Relaxed surfaces of CuV3O9 (C2/c)

Miller indices refer to the conventional cell with roughly a = 13.8 Å, b = 6.8 Å, c = 10.6 Å, beta = 133.3°. A slab's termination, or an adsorbate's site, needn't be the most stable one. Unless it was free, the lattice is the bulk crystal's, which may come from another functional.

A (100) slab (4 Cu, 36 O and 12 V atoms), relaxed in r2SCAN with the first 22 atoms held:
52
Lattice="6.8408 0 0 0 10.5281 0 0 0 25.1095" pbc="T T F"
O 5.703 4.282 9.469
O 1.138 9.546 9.469
O 0.816 2.338 9.814
O 6.024 7.602 9.814
V 4.068 4.822 9.994
V 2.773 10.086 9.994
O 3.074 3.464 10.26
O 3.767 8.728 10.26
O 6.034 0.049 11.304
O 2.614 0.463 11.303
Cu 1.71 2.888 11.303
O 0.806 5.313 11.304
O 4.227 5.727 11.303
Cu 5.131 8.152 11.303
O 0.346 2.313 12.347
O 6.495 7.577 12.347
V 6.194 0.954 12.612
V 0.647 6.218 12.612
O 2.604 3.438 12.792
O 4.237 8.702 12.792
O 4.558 1.494 13.137
O 2.283 6.758 13.137
O 4.37 0.272 6.032
O 2.308 5.509 5.97
O 3.621 7.598 6.594
Cu 4.393 9.157 6.664
O 3.352 2.583 6.878
V 2.518 6.406 7.252
V 4.308 1.423 7.363
O 5.914 2.091 7.649
O 5.896 9.309 7.625
O 1.007 7.297 7.757
O 0.992 4.267 7.865
V 0.003 3.271 8.633
O 3.396 5.743 8.621
O 3.54 0.529 8.714
V 0.081 8.43 8.669
V 3.498 2.608 13.937
O 0.123 10.511 13.894
O 6.814 5.305 13.986
V 3.425 7.764 13.973
O 4.406 6.759 14.742
O 4.4 3.752 14.857
O 2.471 1.715 14.97
O 2.491 8.929 14.968
V 0.894 9.623 15.248
V 5.914 4.652 15.35
O 6.766 8.485 15.758
Cu 0.966 1.89 15.921
O 0.163 3.43 15.977
O 0.965 0.254 16.573
O 5.734 5.536 16.642

A (100) slab with H2O added as an adsorbate (4 Cu, 2 H, 37 O and 12 V atoms), relaxed in r2SCAN with the first 15 atoms held:
55
Lattice="6.8408 0 0 0 10.5281 0 0 0 25.1095" pbc="T T F"
O 4.37 0.272 6.031
O 2.308 5.509 5.969
O 3.621 7.598 6.593
Cu 4.393 9.157 6.663
O 3.352 2.583 6.876
V 2.518 6.406 7.25
V 4.308 1.423 7.361
O 5.914 2.091 7.648
O 5.896 9.309 7.623
O 1.007 7.297 7.756
O 0.992 4.267 7.863
V 0.003 3.271 8.632
O 3.396 5.743 8.62
O 3.54 0.529 8.712
V 0.081 8.43 8.668
O 1.205 9.536 9.389
O 5.65 4.272 9.456
O 0.745 2.33 9.87
V 4.041 4.78 9.941
O 6.129 7.584 9.896
V 2.833 10.058 9.959
O 3.035 3.407 10.112
O 3.832 8.675 10.12
Cu 1.805 2.766 11.248
O 2.716 0.359 11.322
O 4.126 5.694 11.267
Cu 5.05 8.041 11.299
O 6.127 10.397 11.536
O 0.438 4.968 11.803
O 0.635 2.052 12.465
O 6.274 7.399 12.506
O 2.835 3.353 12.625
O 3.962 8.6 12.66
V 6.388 0.812 12.798
V 0.42 6.094 12.914
O 4.888 1.6 13.32
O 2.042 6.663 13.274
V 3.602 2.613 13.913
V 3.222 7.797 13.942
O 0.056 10.357 14.246
O 6.815 5.394 14.645
O 2.565 1.663 14.786
O 4.341 7 14.802
O 4.183 3.896 14.962
O 2.407 8.928 15.047
H 0.136 6.204 15.205
H 5.64 7.664 15.298
O 6.639 7.755 15.483
V 0.914 9.681 15.597
Cu 1.125 2.066 15.841
V 5.669 4.387 15.81
O 6.552 3.064 16.317
O 6.767 8.603 16.639
O 1.237 0.327 16.678
O 5.366 5.302 17.059

A (100) slab with H2O added as an adsorbate (4 Cu, 2 H, 37 O and 12 V atoms), relaxed in r2SCAN with the first 15 atoms held:
55
Lattice="6.8408 0 0 0 10.5281 0 0 0 25.1095" pbc="T T F"
O 4.37 0.272 6.031
O 2.308 5.509 5.969
O 3.621 7.598 6.593
Cu 4.393 9.157 6.663
O 3.352 2.583 6.876
V 2.518 6.406 7.25
V 4.308 1.423 7.361
O 5.914 2.091 7.648
O 5.896 9.309 7.623
O 1.007 7.297 7.756
O 0.992 4.267 7.863
V 0.003 3.271 8.632
O 3.396 5.743 8.62
O 3.54 0.529 8.712
V 0.081 8.43 8.668
O 5.652 4.275 9.446
O 1.178 9.533 9.423
O 6.044 7.58 9.813
O 0.758 2.359 9.875
V 4.052 4.782 9.956
V 2.816 10.072 9.988
O 3.053 3.413 10.146
O 3.766 8.676 10.209
O 5.896 0.179 11.254
O 2.691 0.394 11.333
Cu 1.795 2.794 11.271
O 4.162 5.694 11.275
Cu 5.082 8.054 11.297
O 0.601 5.015 11.763
O 0.563 2.121 12.438
O 6.42 7.512 12.351
V 6.319 0.835 12.646
O 2.885 3.234 12.669
V 0.545 6.201 12.837
O 4.204 8.603 12.774
O 2.183 6.83 13.124
O 4.904 1.51 13.55
O 0.297 10.124 13.643
V 3.573 2.533 14.016
V 3.411 7.69 13.977
O 6.82 5.654 14.414
O 4.368 6.542 14.715
O 2.394 1.607 14.82
O 4.065 3.853 15.016
O 2.62 8.863 15.023
V 0.98 9.646 15.192
V 5.492 4.949 15.403
Cu 0.815 2.108 15.529
O 6.595 3.462 15.495
O 0.029 8.542 15.806
O 0.697 0.482 16.28
O 5.468 5.408 16.899
O 4.731 0.078 17.008
H 5.684 0.245 17.005
H 4.675 9.652 17.124

A (100) slab with NH3 added as an adsorbate (4 Cu, 3 H, 1 N, 36 O and 12 V atoms), relaxed in r2SCAN with the first 15 atoms held:
56
Lattice="6.8408 0 0 0 10.5281 0 0 0 25.1095" pbc="T T F"
O 4.37 0.272 6.031
O 2.308 5.509 5.969
O 3.621 7.598 6.593
Cu 4.393 9.157 6.663
O 3.352 2.583 6.876
V 2.518 6.406 7.25
V 4.308 1.423 7.361
O 5.914 2.091 7.648
O 5.896 9.309 7.623
O 1.007 7.297 7.756
O 0.992 4.267 7.863
V 0.003 3.271 8.632
O 3.396 5.743 8.62
O 3.54 0.529 8.712
V 0.081 8.43 8.668
O 5.632 4.256 9.443
O 1.168 9.549 9.405
O 0.753 2.345 9.867
O 6.082 7.6 9.85
V 4.034 4.764 9.959
V 2.811 10.069 9.979
O 3.049 3.386 10.158
O 3.804 8.699 10.15
O 2.702 0.378 11.332
Cu 1.764 2.813 11.277
O 0.803 5.297 11.347
O 4.15 5.673 11.277
Cu 5.055 8.03 11.299
O 6.353 10.308 11.967
O 0.512 2.203 12.448
O 6.32 7.451 12.442
O 2.762 3.341 12.692
V 0.481 6.093 12.694
O 3.978 8.444 12.665
V 6.414 0.943 13.046
O 4.764 1.504 13.319
O 1.984 6.614 13.46
O 6.518 5.005 13.852
V 3.5 2.538 13.978
V 3.338 7.595 14.001
O 0.184 0.092 14.649
O 2.485 1.614 14.837
O 4.398 6.676 14.754
O 6.606 2.597 15.07
O 4.148 3.747 15.114
O 2.642 8.84 15.107
V 5.881 4.154 15.223
V 1.077 9.359 15.669
Cu 0.639 1.353 16.001
O 0.187 8.117 16.063
O 6.314 4.713 16.672
O 1.208 10.472 17.013
H 2.097 2.846 17.098
N 1.147 2.571 17.343
H 0.534 3.408 17.313
H 1.15 2.119 18.251

A (100) slab (4 Cu, 36 O and 12 V atoms), relaxed in r2SCAN with the first 15 atoms held:
52
Lattice="6.8408 0 0 0 10.5281 0 0 0 25.1095" pbc="T T F"
O 4.37 0.272 6.031
O 2.308 5.509 5.969
O 3.621 7.598 6.593
Cu 4.393 9.157 6.663
O 3.352 2.583 6.876
V 2.518 6.406 7.25
V 4.308 1.423 7.361
O 5.914 2.091 7.648
O 5.896 9.309 7.623
O 1.007 7.297 7.756
O 0.992 4.267 7.863
V 0.003 3.271 8.632
O 3.396 5.743 8.62
O 3.54 0.529 8.712
V 0.081 8.43 8.668
O 5.65 4.274 9.443
O 1.177 9.533 9.421
O 6.044 7.584 9.812
O 0.757 2.362 9.876
V 4.052 4.781 9.959
V 2.815 10.073 9.992
O 3.051 3.414 10.151
O 3.766 8.681 10.215
O 5.891 0.179 11.263
O 2.687 0.395 11.334
Cu 1.789 2.8 11.276
O 4.168 5.692 11.275
Cu 5.088 8.063 11.303
O 0.601 5.03 11.745
O 0.555 2.129 12.44
O 6.433 7.529 12.352
V 6.312 0.842 12.654
O 2.869 3.253 12.674
V 0.551 6.208 12.829
O 4.209 8.605 12.777
O 2.19 6.826 13.118
O 4.893 1.518 13.554
O 0.281 10.139 13.657
V 3.568 2.551 14.016
V 3.416 7.685 13.981
O 6.828 5.651 14.402
O 4.372 6.542 14.712
O 2.406 1.623 14.843
O 4.073 3.861 15.011
O 2.62 8.865 15.017
V 0.972 9.628 15.199
V 5.527 4.931 15.406
O 6.593 3.436 15.519
Cu 0.819 2.079 15.556
O 0.036 8.509 15.8
O 0.727 0.452 16.298
O 5.5 5.409 16.896
